Relaxed crystal structures

CrCo6Be5 (Cmmm), relaxed in r2SCAN:
{"group": "Cmmm", "cell": {"a": 3.7, "b": 11.047, "c": 5.22}, "sites": [["Cr", "2a", 0, 0, 0], ["Co", "4l", 0, 0.5, 0.2565], ["Co", "8n", 0, 0.1677, 0.2547], ["Be", "2d", 0, 0, 0.5], ["Be", "4i", 0, 0.3322, 0], ["Be", "4j", 0, 0.3349, 0.5]]}

Ni16Be8Si8H (Immm), no spin, relaxed in r2SCAN:
{"group": "Immm", "cell": {"a": 7.638, "b": 7.623, "c": 10.881}, "sites": [["H", "2a", 0, 0, 0], ["Ni", "4i", 0, 0, 0.1427], ["Ni", "4i", 0, 0, 0.3792], ["Ni", "4j", 0.5, 0, 0.1248], ["Ni", "4j", 0.5, 0, 0.3755], ["Ni", "16o", 0.2472, 0.2476, 0.1244], ["Si", "4e", 0.2542, 0, 0], ["Si", "4f", 0.2488, 0.5, 0], ["Si", "8l", 0, 0.2538, 0.2533], ["Be", "4g", 0, 0.252, 0], ["Be", "4h", 0, 0.2505, 0.5], ["Be", "8m", 0.2535, 0, 0.2531]]}

CoNiBeGe (F-43m), relaxed in r2SCAN:
{"group": "F-43m", "cell": {"a": 5.509}, "sites": [["Co", "4c", 0.25, 0.25, 0.25], ["Ni", "4d", 0.75, 0.75, 0.75], ["Be", "4b", 0.5, 0.5, 0.5], ["Ge", "4a", 0, 0, 0]]}

CoNiBeAl (F-43m), relaxed in r2SCAN:
{"group": "F-43m", "cell": {"a": 5.478}, "sites": [["Co", "4c", 0.25, 0.25, 0.25], ["Ni", "4d", 0.75, 0.75, 0.75], ["Be", "4b", 0.5, 0.5, 0.5], ["Al", "4a", 0, 0, 0]]}

CoCuBeSi (F-43m), relaxed in r2SCAN:
{"group": "F-43m", "cell": {"a": 5.45}, "sites": [["Co", "4c", 0.25, 0.25, 0.25], ["Cu", "4d", 0.75, 0.75, 0.75], ["Be", "4b", 0.5, 0.5, 0.5], ["Si", "4a", 0, 0, 0]]}

CoNiBeB (F-43m), relaxed in r2SCAN:
{"group": "F-43m", "cell": {"a": 5.043}, "sites": [["Co", "4c", 0.25, 0.25, 0.25], ["Ni", "4d", 0.75, 0.75, 0.75], ["Be", "4b", 0.5, 0.5, 0.5], ["B", "4a", 0, 0, 0]]}
